Relaxed structures from a DFT study of BH2 adsorbed on Ru(0001)

They can include metastable forms and reference structures, such as a clean host or a free molecule. Learned potentials proposed many of the starting structures, and made any amorphous part.

A slab (BH2Ru64), relaxed in rev-vdW-DF2 with the first 32 atoms held:
67
Lattice="10.8425 0 0 -5.4212 9.3898 0 0 0 22.5" pbc="T T F"
Ru 0 1.565 6
Ru 2.711 1.565 6
Ru 5.421 1.565 6
Ru 8.132 1.565 6
Ru -1.355 3.912 6
Ru 1.355 3.912 6
Ru 4.066 3.912 6
Ru 6.777 3.912 6
Ru -2.711 6.26 6
Ru 0 6.26 6
Ru 2.711 6.26 6
Ru 5.421 6.26 6
Ru -4.066 8.607 6
Ru -1.355 8.607 6
Ru 1.355 8.607 6
Ru 4.066 8.607 6
Ru 1.355 0.783 8.138
Ru 4.066 0.783 8.138
Ru 6.777 0.783 8.138
Ru 9.487 0.783 8.138
Ru 0 3.13 8.138
Ru 2.711 3.13 8.138
Ru 5.421 3.13 8.138
Ru 8.132 3.13 8.138
Ru -1.355 5.477 8.138
Ru 1.355 5.477 8.138
Ru 4.066 5.477 8.138
Ru 6.777 5.477 8.138
Ru -2.711 7.825 8.138
Ru 0 7.825 8.138
Ru 2.711 7.825 8.138
Ru 5.421 7.825 8.138
Ru 5.436 1.557 10.242
Ru 0.011 1.561 10.272
Ru 2.715 1.558 10.278
Ru 8.124 1.567 10.27
Ru -1.345 3.909 10.274
Ru 1.36 3.91 10.277
Ru 4.074 3.912 10.278
Ru 6.788 3.914 10.27
Ru -2.708 6.258 10.274
Ru 0.008 6.253 10.274
Ru 2.72 6.253 10.272
Ru 5.425 6.256 10.267
Ru -4.061 8.606 10.267
Ru -1.351 8.597 10.27
Ru 1.35 8.613 10.27
Ru 4.07 8.605 10.269
Ru 1.345 0.782 12.336
Ru 9.475 0.785 12.334
Ru 0.002 3.118 12.33
Ru 2.678 3.149 12.327
Ru 8.176 3.146 12.328
Ru -1.358 5.479 12.331
Ru 1.367 5.481 12.33
Ru 4.062 5.487 12.336
Ru 6.787 5.49 12.331
Ru -2.716 7.81 12.331
Ru 0.009 7.779 12.328
Ru 2.702 7.834 12.334
Ru 5.424 7.824 12.33
Ru 3.991 0.738 12.384
Ru 6.865 0.731 12.397
Ru 5.422 3.217 12.384
B 5.402 1.576 13.664
H 4.412 0.89 14.184
H 5.503 2.775 14.185

A slab (BH2Ru64), relaxed in rev-vdW-DF2 with the first 32 atoms held:
67
Lattice="10.8425 0 0 -5.4212 9.3898 0 0 0 22.5" pbc="T T F"
Ru 0 1.565 6
Ru 2.711 1.565 6
Ru 5.421 1.565 6
Ru 8.132 1.565 6
Ru -1.355 3.912 6
Ru 1.355 3.912 6
Ru 4.066 3.912 6
Ru 6.777 3.912 6
Ru -2.711 6.26 6
Ru 0 6.26 6
Ru 2.711 6.26 6
Ru 5.421 6.26 6
Ru -4.066 8.607 6
Ru -1.355 8.607 6
Ru 1.355 8.607 6
Ru 4.066 8.607 6
Ru 1.355 0.783 8.138
Ru 4.066 0.783 8.138
Ru 6.777 0.783 8.138
Ru 9.487 0.783 8.138
Ru 0 3.13 8.138
Ru 2.711 3.13 8.138
Ru 5.421 3.13 8.138
Ru 8.132 3.13 8.138
Ru -1.355 5.477 8.138
Ru 1.355 5.477 8.138
Ru 4.066 5.477 8.138
Ru 6.777 5.477 8.138
Ru -2.711 7.825 8.138
Ru 0 7.825 8.138
Ru 2.711 7.825 8.138
Ru 5.421 7.825 8.138
Ru 0.007 1.565 10.268
Ru 2.725 1.563 10.268
Ru 5.418 1.563 10.27
Ru 8.138 1.564 10.269
Ru -1.347 3.911 10.267
Ru 1.377 3.91 10.273
Ru 4.074 3.898 10.253
Ru 6.771 3.912 10.272
Ru -2.699 6.255 10.276
Ru 0.001 6.256 10.275
Ru 2.711 6.266 10.264
Ru 5.434 6.264 10.263
Ru -4.062 8.603 10.273
Ru -1.348 8.599 10.274
Ru 1.366 8.602 10.274
Ru 4.073 8.603 10.267
Ru 1.364 0.791 12.332
Ru 4.069 0.754 12.331
Ru 6.77 0.793 12.332
Ru 9.49 0.782 12.329
Ru 0.019 3.132 12.333
Ru 8.118 3.13 12.333
Ru -1.354 5.464 12.332
Ru 1.333 5.486 12.33
Ru 6.808 5.489 12.331
Ru -2.714 7.827 12.331
Ru 0.011 7.83 12.331
Ru 2.709 7.832 12.332
Ru 5.431 7.832 12.331
Ru 2.642 3.093 12.391
Ru 5.492 3.098 12.387
Ru 4.068 5.521 12.373
B 4.074 3.977 13.807
H 4.069 5.343 14.085
H 4.046 3.489 14.911
